Relaxed crystal structures

Rb2NaCrF6 (Fm-3m), relaxed in PBE:
{"group": "Fm-3m", "cell": {"a": 8.569}, "sites": [["Rb", "8c", 0.25, 0.25, 0.25], ["Na", "4a", 0, 0, 0], ["Cr", "4b", 0.5, 0.5, 0.5], ["F", "24e", 0.2736, 0, 0]]}

NaGdF4 (P3), relaxed in PBE:
{"group": "P3", "cell": {"a": 6.104, "c": 7.293}, "sites": [["Gd", "1b", "1/3", "2/3", 0], ["Na", "1b", "1/3", "2/3", 0.4978], ["Gd", "1c", "2/3", "1/3", 0.2634], ["Gd", "1c", "2/3", "1/3", 0.7511], ["Na", "1a", 0, 0, 0.1117], ["Na", "1a", 0, 0, 0.6104], ["F", "3d", 0.3975, 0.312, 0.0052], ["F", "3d", 0.3983, 0.2996, 0.5061], ["F", "3d", 0.6155, 0.6882, 0.2344], ["F", "3d", 0.6187, 0.6903, 0.7707]]}

NaMnF3 (Pnma), relaxed in PBE:
{"group": "Pnma", "cell": {"a": 5.813, "b": 8.095, "c": 5.597}, "sites": [["Na", "4c", 0.0555, 0.25, 0.9842], ["Mn", "4b", 0, 0, 0.5], ["F", "4c", 0.4491, 0.25, 0.1161], ["F", "8d", 0.3018, 0.0615, 0.6943]]}

NaEuGdF6 (P3), relaxed in PBE:
{"group": "P3", "cell": {"a": 6.212, "c": 3.742}, "sites": [["Eu", "1b", "1/3", "2/3", 0.25], ["Gd", "1c", "2/3", "1/3", 0.7653], ["Na", "1a", 0, 0, 0.4885], ["F", "3d", 0.3971, 0.3015, 0.263], ["F", "3d", 0.6196, 0.6872, 0.7531]]}

NaGdMnF6 (P3), relaxed in PBE:
{"group": "P3", "cell": {"a": 5.875, "c": 3.789}, "sites": [["Na", "1b", "1/3", "2/3", 0.25], ["Gd", "1c", "2/3", "1/3", 0.8323], ["Mn", "1a", 0, 0, 0.4935], ["F", "3d", 0.3916, 0.0835, 0.3301], ["F", "3d", 0.275, 0.3264, 0.8161]]}

NaGd2F7 (C2/m), relaxed in PBE:
{"group": "C2/m", "cell": {"a": 12.654, "b": 3.596, "c": 6.173, "beta": 105.6}, "sites": [["Na", "2c", 0, 0, 0.5], ["Gd", "4i", 0.1758, 0, 0.2075], ["F", "2a", 0, 0, 0], ["F", "4i", 0.5838, 0, 0.3316], ["F", "4i", 0.7971, 0, 0.3863], ["F", "4i", 0.6724, 0, 0.9554]]}

NaGdF4 (I41/a), relaxed in PBE:
{"group": "I4_1/a", "origin": 2, "cell": {"a": 5.597, "c": 11.032}, "sites": [["Na", "4a", 0, 0.25, 0.125], ["Gd", "4b", 0, 0.25, 0.625], ["F", "16f", 0.2215, 0.5378, 0.5221]]}

Na2Gd3F11 (P1), relaxed in PBE:
{"group": "P1", "cell": {"a": 7.324, "b": 6.677, "c": 5.637, "alpha": 68.45, "beta": 63.98, "gamma": 82.09}, "sites": [["Gd", "1a", 0, 0, 0], ["Gd", "1a", 0.2141, 0.4204, 0.1404], ["Gd", "1a", 0.7722, 0.5513, 0.7623], ["Na", "1a", 0.4319, 0.8253, 0.3487], ["Na", "1a", 0.5646, 0.1996, 0.5351], ["F", "1a", 0.0222, 0.3822, 0.9159], ["F", "1a", 0.6936, 0.1929, 0.0539], ["F", "1a", 0.2187, 0.7607, 0.8237], ["F", "1a", 0.2575, 0.0845, 0.0855], ["F", "1a", 0.2394, 0.1769, 0.5413], ["F", "1a", 0.7184, 0.8735, 0.4627], ["F", "1a", 0.8174, 0.7991, 0.9317], ["F", "1a", 0.8856, 0.3292, 0.4783], ["F", "1a", 0.067, 0.6893, 0.3545], ["F", "1a", 0.4975, 0.4684, 0.7151], ["F", "1a", 0.4798, 0.5544, 0.1552]]}

NaGd2F7 (P21), relaxed in PBE:
{"group": "P2_1", "cell": {"a": 9.297, "b": 5.664, "c": 5.614, "beta": 110.08}, "sites": [["Gd", "2a", 0.0006, 0.323, 0.2655], ["Gd", "2a", 0.6523, 0.7509, 0.0613], ["Na", "2a", 0.6503, 0.25, 0.5914], ["F", "2a", 0.8491, 0.0148, 0.3385], ["F", "2a", 0.8467, 0.5541, 0.444], ["F", "2a", 0.7584, 0.403, 0.9873], ["F", "2a", 0.7588, 0.8613, 0.7694], ["F", "2a", 0.9856, 0.1907, 0.8768], ["F", "2a", 0.4688, 0.5202, 0.7555], ["F", "2a", 0.4831, 0.0102, 0.7634]]}
